Relaxed structures from a DFT study of interstitial N in a stack of monoclinic HfO2(010) between TiN(001) electrodes with 3.7 more O per nm²

They can include metastable forms and reference structures, such as a clean host or a free molecule. Learned potentials proposed many of the starting structures, and made any amorphous part.

A periodic cell (Hf56N61O120Ti60), relaxed in r2SCAN:
297
Lattice="10.59 0 0 3.6134 10.0883 0 -0.6001 1.0899 30.2853" pbc="T T T"
N 8.737 0.324 0.045
N 4.662 1.184 0.094
N 11.12 2.036 0.089
N 7.003 2.864 0.104
N 2.919 3.73 0.065
N 9.377 4.515 0.107
N 11.779 6.196 0.078
N 7.643 7.065 0.087
N 3.507 7.945 0.066
N 10.001 8.724 0.134
N 5.897 9.633 0.086
N 5.287 5.411 0.154
N 6.707 0.76 2.115
N 2.59 1.609 2.099
N 9.068 2.438 2.11
N 4.954 3.281 2.112
N 11.442 4.122 2.104
N 7.324 4.962 2.137
N 3.221 5.817 2.113
N 9.695 6.626 2.112
N 5.583 7.508 2.098
N 12.054 8.318 2.107
N 7.953 9.167 2.131
N 3.83 10.016 2.094
Ti 8.761 0.334 2.162
Ti 4.652 1.164 2.179
Ti 11.119 2.03 2.163
Ti 7.014 2.872 2.185
Ti 2.894 3.713 2.171
Ti 9.382 4.527 2.179
Ti 5.284 5.396 2.191
Ti 11.753 6.206 2.182
Ti 7.636 7.069 2.184
Ti 3.522 7.935 2.175
Ti 10.001 8.731 2.186
Ti 5.893 9.606 2.168
Ti 2.588 1.605 4.224
Ti 9.069 2.43 4.246
Ti 4.951 3.276 4.243
Ti 5.579 7.49 4.228
Ti 12.054 8.329 4.25
N 8.757 0.334 4.271
Ti 6.71 0.748 4.264
N 4.646 1.175 4.266
N 11.125 2.02 4.283
N 7.013 2.853 4.275
N 2.9 3.701 4.271
Ti 11.443 4.117 4.262
N 9.382 4.531 4.273
Ti 7.322 4.944 4.285
N 5.269 5.382 4.265
Ti 3.217 5.805 4.258
N 11.748 6.219 4.267
Ti 9.692 6.63 4.253
N 7.636 7.058 4.252
N 3.523 7.907 4.253
N 10.002 8.738 4.271
Ti 7.951 9.168 4.283
N 5.891 9.588 4.255
Ti 3.83 10.013 4.262
Ti 4.634 1.18 6.34
Ti 5.255 5.375 6.33
Ti 11.75 6.227 6.349
Ti 7.624 7.045 6.318
Ti 3.527 7.902 6.322
Ti 5.896 9.58 6.337
Ti 8.763 0.327 6.383
N 6.702 0.739 6.427
N 2.594 1.59 6.395
Ti 0.54 2.03 6.354
N 9.062 2.427 6.43
Ti 6.998 2.833 6.36
N 4.951 3.272 6.39
Ti 2.895 3.69 6.368
N 11.443 4.126 6.422
Ti 9.387 4.519 6.361
N 7.317 4.936 6.408
N 3.209 5.804 6.413
N 9.687 6.63 6.406
N 5.58 7.475 6.375
N 12.054 8.32 6.414
Ti 10.004 8.735 6.352
N 7.952 9.155 6.412
N 3.836 9.996 6.413
N 4.652 1.156 8.417
N 0.618 1.922 8.425
N 2.89 3.716 8.44
N 9.368 4.552 8.421
N 5.26 5.379 8.423
N 11.729 6.254 8.449
N 7.624 7.029 8.362
N 3.533 7.903 8.38
N 5.903 9.554 8.425
N 8.765 0.342 8.455
N 6.997 2.807 8.471
N 9.994 8.71 8.476
Ti 6.697 0.742 8.607
Ti 9.054 2.445 8.626
Ti 7.288 4.907 8.553
Ti 3.247 5.888 8.61
Ti 9.638 6.597 8.553
Ti 5.68 7.43 8.632
Ti 7.958 9.152 8.572
Ti 3.837 9.83 8.581
Ti 2.697 1.495 8.7
Ti 4.91 3.308 8.667
Ti 11.49 4.19 8.676
Ti 11.976 8.29 8.705
N 10.794 2.499 9.582
O 4.946 3.223 10.44
O 7.281 4.633 10.448
O 5.846 7.495 10.442
O 2.597 1.442 10.492
O 3.3 6.361 10.469
O 9.262 6.675 10.452
O 8.107 9.262 10.512
O 3.557 9.707 10.496
O 6.85 0.638 10.601
O 11.749 8.476 10.596
O 11.739 4.585 10.655
O 8.677 2.351 10.775
Hf 6.614 2.69 11.372
Hf 9.79 8.428 11.395
Hf 4.323 8.055 11.529
Hf 10.523 3.156 11.554
Hf 12.414 10.37 11.597
Hf 3.567 0.488 11.926
Hf 8.03 5.729 11.927
Hf 2.567 5.304 12.023
O 10.474 1.445 12.529
O 5.212 1.528 12.519
O 9.189 4.261 12.806
O 4.132 6.573 12.849
O 9.534 6.836 12.84
O 5.672 9.18 12.755
O 6.605 4.118 12.935
O 11.016 9.255 12.927
O 2.999 9.114 12.971
O 7.764 1.656 13.094
O 1.141 4 13.095
O 3.776 4.107 13.101
O 8.384 9.178 13.063
O 6.836 6.647 13.194
O 12.182 6.573 13.218
O 2.58 1.471 13.415
Hf 5.261 5.394 14.012
Hf 10.57 5.545 14.043
Hf 4.462 10.49 13.987
Hf 9.756 10.534 14.017
Hf 2.589 3.184 14.524
Hf 7.882 3.226 14.46
Hf 7.067 8.247 14.46
Hf 12.365 8.272 14.455
O 6.206 2.164 15.144
O 0.854 2.1 15.165
O 5.402 7.136 15.194
O 10.725 7.181 15.248
O 9.31 4.565 15.44
O 3.205 9.612 15.489
O 5.852 9.608 15.528
O 8.506 9.65 15.54
O 11.15 9.659 15.547
O 1.365 4.597 15.617
O 4.048 4.57 15.569
O 6.686 4.592 15.574
O 8.819 2.119 15.891
O 2.731 7.151 15.875
O 8.035 7.163 15.86
O 3.534 2.127 15.98
Hf 5.252 3.188 16.642
Hf 10.536 3.191 16.601
Hf 4.422 8.207 16.588
Hf 9.715 8.256 16.619
Hf 7.946 5.47 17.047
Hf 7.119 10.482 17.05
Hf 12.418 10.501 17.047
Hf 2.659 5.454 17.056
O 5.23 1.454 17.743
O 10.513 1.472 17.73
O 9.654 6.516 17.737
O 4.362 6.519 17.762
O 1.219 4.047 18.108
O 6.519 4.065 18.102
O 9.154 4.068 18.132
O 5.685 9.101 18.07
O 10.985 9.113 18.082
O 3.872 4.058 18.177
O 3.033 9.104 18.15
O 8.334 9.093 18.165
O 2.578 1.447 18.532
O 7.871 1.468 18.514
O 7.009 6.517 18.494
O 12.303 6.511 18.505
Hf 5.294 5.443 19.208
Hf 10.591 5.444 19.194
Hf 4.462 10.482 19.189
Hf 9.764 10.488 19.209
Hf 2.59 3.177 19.635
Hf 7.892 3.19 19.636
Hf 7.052 8.232 19.631
Hf 12.351 8.227 19.632
O 0.879 2.104 20.333
O 6.179 2.117 20.337
O 5.347 7.152 20.339
O 10.632 7.159 20.325
O 4.023 4.568 20.681
O 9.32 4.566 20.667
O 3.189 9.608 20.667
O 5.826 9.604 20.736
O 8.478 9.618 20.671
O 11.127 9.609 20.745
O 1.366 4.557 20.758
O 6.669 4.565 20.764
O 3.522 2.117 21.101
O 8.842 2.116 21.076
O 2.697 7.143 21.075
O 7.994 7.153 21.073
Hf 5.227 3.181 21.793
Hf 10.534 3.167 21.785
Hf 4.388 8.21 21.775
Hf 9.69 8.214 21.783
Hf 2.631 5.426 22.224
Hf 7.933 5.463 22.229
Hf 7.08 10.478 22.216
Hf 12.391 10.499 22.219
O -0.114 1.477 22.973
O 5.142 1.5 22.968
O 4.317 6.51 22.964
O 9.62 6.525 22.967
O 1.209 4.012 23.294
O 3.838 4.03 23.306
O 6.49 4.049 23.309
O 9.164 4.077 23.321
O 2.996 9.094 23.289
O 5.644 9.067 23.256
O 8.295 9.097 23.263
O 10.961 9.086 23.265
O 7.802 1.519 23.589
O 1.627 6.508 23.593
O 6.954 6.512 23.639
O 2.5 1.416 23.684
Hf 9.77 10.476 24.321
Hf 5.279 5.431 24.371
Hf 10.599 5.413 24.384
Hf 4.422 10.399 24.381
Hf 2.616 3.103 24.809
Hf 7.93 3.215 24.799
Hf 7.096 8.233 24.818
Hf 12.368 8.183 24.803
O 5.479 7.016 25.642
O 10.758 7.115 25.639
O 6.406 1.956 25.684
O 8.577 9.535 25.728
O 1.053 1.82 25.827
O 3.998 4.467 25.777
O 3.242 9.329 25.797
O 11.196 9.694 25.838
O 1.351 4.345 25.893
O 9.365 4.57 25.864
O 5.809 9.52 25.853
O 9.037 2.089 26.036
O 6.693 4.456 26.045
O 2.767 6.799 25.99
O 8.196 7.084 26.036
O 3.656 2.028 26.291
Hf 9.768 8.364 26.831
Hf 5.228 3.144 26.943
Hf 4.247 7.982 26.856
Hf 10.504 3.135 27.199
Hf 7.958 1.048 27.41
Hf 2.535 5.247 27.39
Hf 8.139 5.577 27.368
Hf 5.939 10.875 27.397
O 9.892 1.245 28.238
O 11.181 5.035 28.22
O 6.327 2.003 28.275
O 1.716 2.586 28.258
O 8.699 3.729 28.262
O 4.144 4.269 28.313
O 5.028 9.088 28.331
O 11.087 9.347 28.293
O 6.522 5.993 28.371
O 3.064 6.956 28.368
O 9.118 7.228 28.361
O 7.53 10.31 28.371
Ti 10.934 5.233 30.131
Ti 8.502 3.608 30.243
Ti 6.617 6.073 30.187
Ti 5.02 8.679 30.242
Ti 11.402 9.343 30.233
Ti 7.459 10.246 30.179
Ti 3.146 11.094 30.151
Ti 6.131 1.901 30.271
Ti 1.954 2.65 30.266
Ti 4.333 4.329 30.273
Ti 2.681 6.966 30.262
Ti 9.059 7.642 30.264

A periodic cell (Hf56N61O120Ti60), relaxed in r2SCAN:
297
Lattice="10.59 0 0 3.6134 10.0883 0 -0.6001 1.0899 30.2853" pbc="T T T"
N 8.71 0.382 0.046
N 4.63 1.243 0.1
N 11.097 2.093 0.089
N 6.974 2.922 0.093
N 2.888 3.785 0.054
N 9.347 4.573 0.109
N 5.257 5.471 0.146
N 11.748 6.247 0.076
N 7.614 7.125 0.087
N 3.477 8.001 0.064
N 9.971 8.782 0.136
N 5.864 9.693 0.083
N 6.674 0.823 2.112
N 2.558 1.675 2.104
N 9.037 2.501 2.103
N 4.922 3.346 2.109
N 11.411 4.184 2.108
N 7.292 5.028 2.129
N 3.187 5.882 2.11
N 9.663 6.69 2.11
N 5.55 7.574 2.099
N 12.022 8.379 2.107
N 7.919 9.233 2.134
N 3.798 10.083 2.098
Ti 8.73 0.392 2.157
Ti 4.618 1.233 2.178
Ti 11.093 2.093 2.153
Ti 6.98 2.94 2.18
Ti 2.863 3.78 2.165
Ti 9.349 4.591 2.176
Ti 5.248 5.463 2.186
Ti 11.722 6.27 2.177
Ti 7.604 7.129 2.185
Ti 3.488 7.994 2.17
Ti 9.966 8.797 2.188
Ti 5.859 9.673 2.167
Ti 9.036 2.503 4.225
Ti 4.917 3.348 4.237
Ti 5.544 7.572 4.228
Ti 12.017 8.4 4.239
N 8.72 0.41 4.266
Ti 6.673 0.827 4.262
N 4.61 1.25 4.264
Ti 2.549 1.679 4.251
N 11.085 2.094 4.267
N 6.978 2.929 4.277
N 2.865 3.777 4.254
Ti 11.403 4.183 4.279
N 9.344 4.603 4.27
Ti 7.287 5.017 4.273
N 5.233 5.458 4.259
Ti 3.178 5.882 4.26
N 11.711 6.291 4.263
Ti 9.654 6.7 4.256
N 7.599 7.132 4.253
N 3.486 7.987 4.254
N 9.968 8.81 4.269
Ti 7.917 9.243 4.283
N 5.853 9.664 4.25
Ti 3.792 10.094 4.274
Ti 4.611 1.263 6.348
Ti 2.864 3.782 6.343
Ti 5.222 5.458 6.324
Ti 11.703 6.298 6.347
Ti 7.587 7.124 6.322
Ti 3.473 8 6.339
Ti 5.854 9.664 6.334
Ti 8.716 0.43 6.376
N 6.664 0.829 6.423
N 2.545 1.676 6.412
Ti 11.066 2.116 6.387
N 9.025 2.514 6.421
Ti 6.973 2.927 6.371
N 4.913 3.354 6.383
N 11.4 4.202 6.426
Ti 9.339 4.582 6.36
N 7.276 5.023 6.406
N 3.167 5.896 6.405
N 9.648 6.701 6.404
N 5.538 7.569 6.369
N 12.014 8.4 6.404
Ti 9.979 8.809 6.352
N 7.915 9.241 6.41
N 3.79 10.092 6.414
N 8.714 0.4 8.422
N 4.598 1.244 8.427
N 2.868 3.795 8.397
N 5.192 5.486 8.393
N 7.579 7.122 8.358
N 3.48 8.016 8.393
N 5.858 9.677 8.407
N 0.517 2.11 8.469
N 6.938 2.916 8.456
N 9.353 4.603 8.45
N 11.683 6.323 8.452
Ti 9.6 6.64 8.547
N 9.964 8.796 8.45
Ti 7.942 9.264 8.537
Ti 6.705 0.849 8.595
Ti 2.523 1.61 8.557
Ti 4.822 3.35 8.645
Ti 11.48 4.239 8.618
Ti 7.176 5.045 8.624
Ti 3.211 5.98 8.558
Ti 5.619 7.588 8.591
Ti 3.746 10.045 8.576
Ti 11.935 8.373 8.703
Ti 9.04 2.608 8.816
O 4.769 3.274 10.443
O 6.932 4.93 10.446
O 9.261 6.624 10.441
O 5.776 7.718 10.387
O 3.201 6.404 10.462
O 8.178 9.313 10.5
O 6.984 0.891 10.557
O 2.392 1.481 10.557
O 1.254 4.243 10.562
O 11.697 8.543 10.601
O 3.583 9.836 10.553
N 9.483 2.168 10.662
O 8.491 3.201 10.735
Hf 6.415 2.728 11.382
Hf 4.22 8.032 11.478
Hf 9.78 8.314 11.457
Hf 0.875 2.473 11.552
Hf 12.431 10.398 11.696
Hf 8.162 5.493 11.937
Hf 7.143 10.44 11.878
Hf 2.627 5.242 12.007
O 5.109 1.461 12.524
O 4.22 6.483 12.761
O 9.614 6.74 12.815
O 5.678 9.139 12.792
O 10.321 1.388 12.861
O 6.617 4.04 12.948
O 7.701 1.639 13.027
O 1.223 3.92 13.038
O 3.004 9.001 12.991
O 8.368 9.109 13.042
O 10.994 9.2 12.961
O 2.356 1.566 13.147
O 3.826 4.051 13.102
O 9.19 4.223 13.111
O 6.962 6.528 13.177
O 12.233 6.476 13.22
Hf 5.321 5.343 13.989
Hf 9.756 10.495 14.016
Hf 10.606 5.417 14.059
Hf 4.464 10.374 14.071
Hf 7.108 8.133 14.447
Hf 2.636 3.134 14.534
Hf 7.977 3.168 14.457
Hf 12.362 8.181 14.472
O 6.271 2.083 15.16
O 5.421 7.074 15.162
O 10.739 7.097 15.249
O 0.999 1.987 15.278
O 3.219 9.521 15.527
O 5.903 9.526 15.533
O 8.539 9.563 15.523
O 1.436 4.513 15.589
O 4.101 4.502 15.567
O 6.753 4.521 15.566
O 9.398 4.51 15.588
O 11.171 9.588 15.557
O 3.648 2.004 15.862
O 8.903 2.027 15.867
O 2.762 7.074 15.876
O 8.06 7.088 15.878
Hf 5.311 3.126 16.619
Hf 10.592 3.106 16.631
Hf 4.456 8.132 16.601
Hf 9.743 8.188 16.62
Hf 7.153 10.421 17.043
Hf 2.696 5.391 17.064
Hf 7.998 5.389 17.062
Hf 12.434 10.436 17.062
O 5.238 1.409 17.752
O 10.501 1.411 17.784
O 4.398 6.451 17.757
O 9.68 6.472 17.77
O 1.256 4.004 18.106
O 6.556 4.008 18.099
O 5.709 9.045 18.074
O 11.005 9.059 18.094
O 3.908 3.991 18.168
O 9.197 4.002 18.185
O 3.061 9.034 18.155
O 8.354 9.044 18.16
O 2.585 1.412 18.488
O 7.874 1.426 18.504
O 1.747 6.457 18.509
O 7.039 6.459 18.506
Hf 5.332 5.385 19.211
Hf 10.62 5.395 19.21
Hf 4.489 10.425 19.198
Hf 9.783 10.445 19.212
Hf 2.622 3.124 19.633
Hf 7.92 3.139 19.649
Hf 7.078 8.176 19.63
Hf 12.374 8.177 19.638
O 0.92 2.051 20.347
O 5.369 7.103 20.338
O 10.664 7.109 20.343
O 6.206 2.067 20.352
O 4.048 4.523 20.677
O 9.348 4.529 20.695
O 3.211 9.566 20.672
O 5.855 9.555 20.738
O 8.501 9.574 20.672
O 11.152 9.566 20.75
O 1.398 4.505 20.757
O 6.695 4.519 20.768
O 3.558 2.065 21.086
O 8.877 2.067 21.072
O 2.726 7.1 21.075
O 8.02 7.112 21.077
Hf 5.248 3.144 21.796
Hf 10.561 3.127 21.788
Hf 4.413 8.171 21.775
Hf 9.714 8.18 21.786
Hf 2.648 5.39 22.226
Hf 7.954 5.43 22.236
Hf 7.099 10.442 22.22
Hf 12.409 10.462 22.227
O -0.103 1.446 22.984
O 5.153 1.472 22.98
O 4.332 6.478 22.965
O 9.632 6.5 22.979
O 1.22 3.987 23.297
O 3.851 3.995 23.299
O 6.501 4.025 23.315
O 9.18 4.045 23.328
O 5.663 9.039 23.259
O 3.018 9.061 23.29
O 8.316 9.069 23.267
O 10.978 9.06 23.271
O 7.814 1.498 23.59
O 1.643 6.48 23.591
O 6.968 6.488 23.64
O 2.512 1.393 23.679
Hf 9.788 10.453 24.326
Hf 5.292 5.411 24.375
Hf 10.61 5.391 24.389
Hf 4.44 10.372 24.383
Hf 2.617 3.085 24.806
Hf 7.934 3.202 24.799
Hf 7.11 8.216 24.82
Hf 12.39 8.157 24.803
O 5.499 7.002 25.64
O 10.787 7.092 25.647
O 6.42 1.933 25.705
O 8.593 9.52 25.736
O 1.051 1.808 25.824
O 3.996 4.451 25.765
O 3.262 9.307 25.799
O 11.217 9.676 25.837
O 1.35 4.335 25.895
O 9.358 4.566 25.864
O 5.828 9.507 25.863
O 9.041 2.086 26.037
O 6.687 4.445 26.05
O 2.8 6.778 25.981
O 8.226 7.066 26.016
O 3.649 2.017 26.289
Hf 9.789 8.349 26.827
Hf 5.209 3.136 26.942
Hf 4.267 7.967 26.863
Hf 10.482 3.153 27.196
Hf 7.933 1.056 27.401
Hf 2.522 5.252 27.391
Hf 8.106 5.585 27.364
Hf 5.904 10.885 27.399
O 9.871 1.279 28.241
O 1.705 2.629 28.25
O 11.157 5.075 28.207
O 6.314 2.027 28.283
O 8.686 3.766 28.264
O 4.138 4.293 28.305
O 5.002 9.119 28.332
O 11.06 9.373 28.296
O 6.495 6.057 28.357
O 3.033 6.981 28.359
O 9.087 7.258 28.362
O 7.502 10.364 28.382
Ti 10.905 5.291 30.105
Ti 3.119 11.146 30.15
Ti 1.926 2.705 30.248
Ti 6.588 6.135 30.179
Ti 4.989 8.733 30.249
Ti 11.371 9.403 30.246
Ti 7.428 10.304 30.186
Ti 6.105 1.953 30.269
Ti 8.467 3.659 30.255
Ti 4.312 4.386 30.272
Ti 2.65 7.022 30.25
Ti 9.026 7.699 30.252

A periodic cell (Hf56N61O120Ti60), relaxed in r2SCAN:
297
Lattice="10.59 0 0 3.6134 10.0883 0 -0.6001 1.0899 30.2853" pbc="T T T"
N 8.737 0.323 0.045
N 4.662 1.183 0.094
N 11.12 2.036 0.089
N 7.003 2.864 0.104
N 2.919 3.729 0.065
N 9.377 4.515 0.107
N 11.778 6.196 0.078
N 7.643 7.064 0.087
N 3.507 7.945 0.066
N 10.001 8.724 0.134
N 5.897 9.633 0.087
N 5.286 5.411 0.154
N 6.707 0.759 2.115
N 2.59 1.609 2.099
N 9.067 2.438 2.11
N 4.954 3.281 2.112
N 11.442 4.122 2.104
N 7.324 4.962 2.137
N 3.221 5.817 2.114
N 9.695 6.626 2.112
N 5.582 7.507 2.098
N 12.054 8.318 2.107
N 7.953 9.167 2.131
N 3.83 10.016 2.094
Ti 8.761 0.333 2.162
Ti 4.652 1.164 2.179
Ti 11.119 2.031 2.163
Ti 7.013 2.872 2.185
Ti 2.894 3.713 2.171
Ti 9.382 4.527 2.179
Ti 5.283 5.396 2.192
Ti 11.753 6.206 2.183
Ti 7.635 7.069 2.185
Ti 3.521 7.935 2.175
Ti 10.001 8.731 2.186
Ti 5.893 9.606 2.168
Ti 2.588 1.604 4.224
Ti 9.068 2.43 4.246
Ti 4.95 3.276 4.243
Ti 5.579 7.49 4.229
N 8.757 0.334 4.271
Ti 6.71 0.748 4.264
N 4.646 1.174 4.266
N 11.124 2.02 4.283
N 7.013 2.852 4.275
N 2.9 3.701 4.271
Ti 11.443 4.117 4.262
N 9.382 4.531 4.273
Ti 7.322 4.944 4.285
N 5.269 5.382 4.266
Ti 3.217 5.805 4.258
N 11.748 6.219 4.267
Ti 9.691 6.63 4.254
N 7.636 7.058 4.252
N 3.523 7.907 4.254
Ti 12.053 8.329 4.25
N 10.002 8.738 4.271
Ti 7.951 9.168 4.283
N 5.891 9.588 4.255
Ti 3.83 10.013 4.262
Ti 4.633 1.181 6.34
Ti 5.255 5.374 6.33
Ti 11.75 6.228 6.349
Ti 7.624 7.045 6.318
Ti 3.527 7.902 6.322
Ti 5.896 9.58 6.337
Ti 8.763 0.327 6.384
N 6.702 0.739 6.428
N 2.593 1.59 6.395
Ti 0.54 2.03 6.352
N 9.062 2.427 6.43
Ti 6.998 2.833 6.36
N 4.951 3.272 6.39
Ti 2.895 3.69 6.368
N 11.442 4.126 6.422
Ti 9.387 4.519 6.361
N 7.317 4.936 6.409
N 3.209 5.804 6.413
N 9.687 6.63 6.406
N 5.58 7.475 6.375
N 12.054 8.32 6.415
Ti 10.004 8.735 6.352
N 7.951 9.155 6.412
N 3.836 9.996 6.413
N 4.652 1.156 8.417
N 0.618 1.922 8.424
N 2.89 3.716 8.44
N 9.368 4.552 8.421
N 5.26 5.379 8.423
N 11.729 6.254 8.449
N 7.624 7.029 8.362
N 3.533 7.903 8.38
N 5.903 9.554 8.425
N 8.765 0.343 8.455
N 6.997 2.807 8.472
N 9.993 8.71 8.476
Ti 6.697 0.742 8.607
Ti 9.055 2.445 8.627
Ti 7.288 4.907 8.553
Ti 3.247 5.887 8.61
Ti 9.637 6.597 8.553
Ti 5.68 7.429 8.632
Ti 7.957 9.153 8.572
Ti 3.837 9.83 8.581
Ti 2.697 1.497 8.701
Ti 4.91 3.308 8.667
Ti 11.491 4.191 8.676
Ti 11.976 8.29 8.705
N 10.796 2.5 9.581
O 4.946 3.223 10.44
O 7.282 4.633 10.448
O 5.847 7.495 10.442
O 2.597 1.443 10.493
O 3.301 6.36 10.469
O 9.262 6.675 10.452
O 8.107 9.263 10.512
O 3.557 9.707 10.496
O 6.851 0.638 10.601
O 11.749 8.476 10.597
O 11.739 4.586 10.656
O 8.678 2.351 10.775
Hf 6.615 2.69 11.372
Hf 9.79 8.429 11.395
Hf 4.323 8.055 11.529
Hf 10.523 3.156 11.554
Hf 12.414 10.37 11.597
Hf 3.568 0.488 11.926
Hf 8.03 5.729 11.927
Hf 2.567 5.304 12.023
O 10.474 1.445 12.529
O 5.212 1.528 12.519
O 9.189 4.262 12.806
O 4.132 6.573 12.849
O 9.535 6.836 12.84
O 5.672 9.18 12.755
O 6.605 4.118 12.936
O 11.016 9.255 12.927
O 3 9.114 12.972
O 7.764 1.656 13.094
O 1.141 4 13.095
O 3.776 4.107 13.102
O 8.384 9.178 13.063
O 6.836 6.647 13.194
O 12.182 6.572 13.219
O 2.58 1.471 13.415
Hf 5.261 5.394 14.012
Hf 10.57 5.545 14.043
Hf 4.462 10.49 13.987
Hf 9.756 10.534 14.018
Hf 2.589 3.184 14.524
Hf 7.882 3.226 14.46
Hf 7.067 8.247 14.46
Hf 12.365 8.271 14.455
O 6.206 2.164 15.144
O 0.854 2.1 15.165
O 5.402 7.136 15.195
O 10.726 7.181 15.248
O 9.31 4.565 15.441
O 3.205 9.611 15.489
O 5.852 9.607 15.529
O 8.506 9.65 15.54
O 11.151 9.658 15.547
O 1.365 4.597 15.617
O 4.048 4.57 15.569
O 6.686 4.592 15.574
O 8.819 2.119 15.891
O 2.73 7.151 15.876
O 8.035 7.163 15.86
O 3.534 2.127 15.981
Hf 5.252 3.187 16.642
Hf 10.536 3.19 16.601
Hf 4.422 8.207 16.588
Hf 9.716 8.256 16.619
Hf 7.946 5.47 17.047
Hf 12.418 10.501 17.047
Hf 2.659 5.454 17.056
Hf 7.119 10.482 17.05
O 5.23 1.454 17.743
O 10.513 1.471 17.73
O 9.654 6.516 17.737
O 4.362 6.519 17.762
O 1.219 4.047 18.108
O 6.519 4.065 18.102
O 9.154 4.068 18.132
O 5.686 9.101 18.071
O 10.985 9.113 18.083
O 3.872 4.058 18.178
O 3.033 9.104 18.15
O 8.334 9.093 18.166
O 2.578 1.447 18.532
O 7.871 1.468 18.514
O 7.009 6.516 18.495
O 12.303 6.511 18.505
Hf 5.294 5.443 19.208
Hf 10.591 5.444 19.194
Hf 4.462 10.481 19.189
Hf 9.764 10.488 19.21
Hf 2.59 3.177 19.636
Hf 7.892 3.189 19.636
Hf 7.052 8.232 19.631
Hf 12.351 8.226 19.633
O 0.879 2.104 20.333
O 6.179 2.117 20.337
O 5.347 7.152 20.339
O 10.632 7.159 20.325
O 4.023 4.568 20.681
O 9.32 4.566 20.667
O 3.189 9.608 20.667
O 5.826 9.604 20.737
O 8.478 9.618 20.671
O 11.127 9.608 20.746
O 1.366 4.557 20.758
O 6.668 4.565 20.765
O 3.522 2.117 21.101
O 8.842 2.116 21.076
O 2.697 7.143 21.075
O 7.994 7.152 21.074
Hf 5.227 3.181 21.793
Hf 10.534 3.167 21.785
Hf 4.388 8.21 21.776
Hf 9.69 8.214 21.784
Hf 2.631 5.425 22.225
Hf 7.933 5.462 22.229
Hf 7.08 10.478 22.216
Hf 12.391 10.499 22.22
O -0.114 1.477 22.974
O 5.142 1.5 22.969
O 4.317 6.51 22.964
O 9.62 6.525 22.968
O 1.209 4.012 23.294
O 3.838 4.03 23.306
O 6.49 4.049 23.309
O 9.164 4.077 23.321
O 2.996 9.094 23.289
O 5.644 9.066 23.256
O 8.295 9.097 23.263
O 10.961 9.086 23.266
O 7.802 1.519 23.589
O 1.627 6.508 23.594
O 6.954 6.512 23.64
O 2.5 1.416 23.684
Hf 9.77 10.476 24.321
Hf 5.279 5.43 24.372
Hf 10.598 5.412 24.384
Hf 4.422 10.399 24.381
Hf 2.616 3.103 24.809
Hf 7.93 3.215 24.8
Hf 7.096 8.233 24.818
Hf 12.368 8.183 24.803
O 5.479 7.016 25.642
O 10.758 7.115 25.639
O 6.406 1.956 25.684
O 8.577 9.535 25.728
O 1.052 1.82 25.827
O 3.998 4.467 25.778
O 3.242 9.329 25.798
O 11.195 9.694 25.838
O 1.35 4.345 25.894
O 9.365 4.57 25.865
O 5.809 9.52 25.853
O 9.037 2.089 26.037
O 6.693 4.456 26.045
O 2.767 6.799 25.99
O 8.196 7.084 26.036
O 3.656 2.028 26.291
Hf 9.768 8.364 26.832
Hf 5.228 3.143 26.943
Hf 4.247 7.981 26.856
Hf 10.504 3.134 27.2
Hf 7.958 1.047 27.411
Hf 2.535 5.247 27.39
Hf 8.138 5.577 27.368
Hf 5.939 10.874 27.398
O 9.892 1.245 28.238
O 11.181 5.035 28.22
O 6.327 2.002 28.275
O 1.716 2.586 28.258
O 8.699 3.729 28.263
O 4.143 4.268 28.313
O 5.028 9.088 28.331
O 11.087 9.347 28.293
O 6.522 5.993 28.371
O 3.064 6.955 28.368
O 9.118 7.227 28.361
O 7.53 10.31 28.371
Ti 10.934 5.233 30.13
Ti 8.502 3.608 30.244
Ti 6.617 6.073 30.187
Ti 5.02 8.678 30.243
Ti 11.402 9.343 30.234
Ti 7.459 10.246 30.179
Ti 3.146 11.094 30.151
Ti 6.131 1.9 30.271
Ti 1.953 2.65 30.266
Ti 4.333 4.329 30.273
Ti 2.681 6.966 30.263
Ti 9.059 7.642 30.265
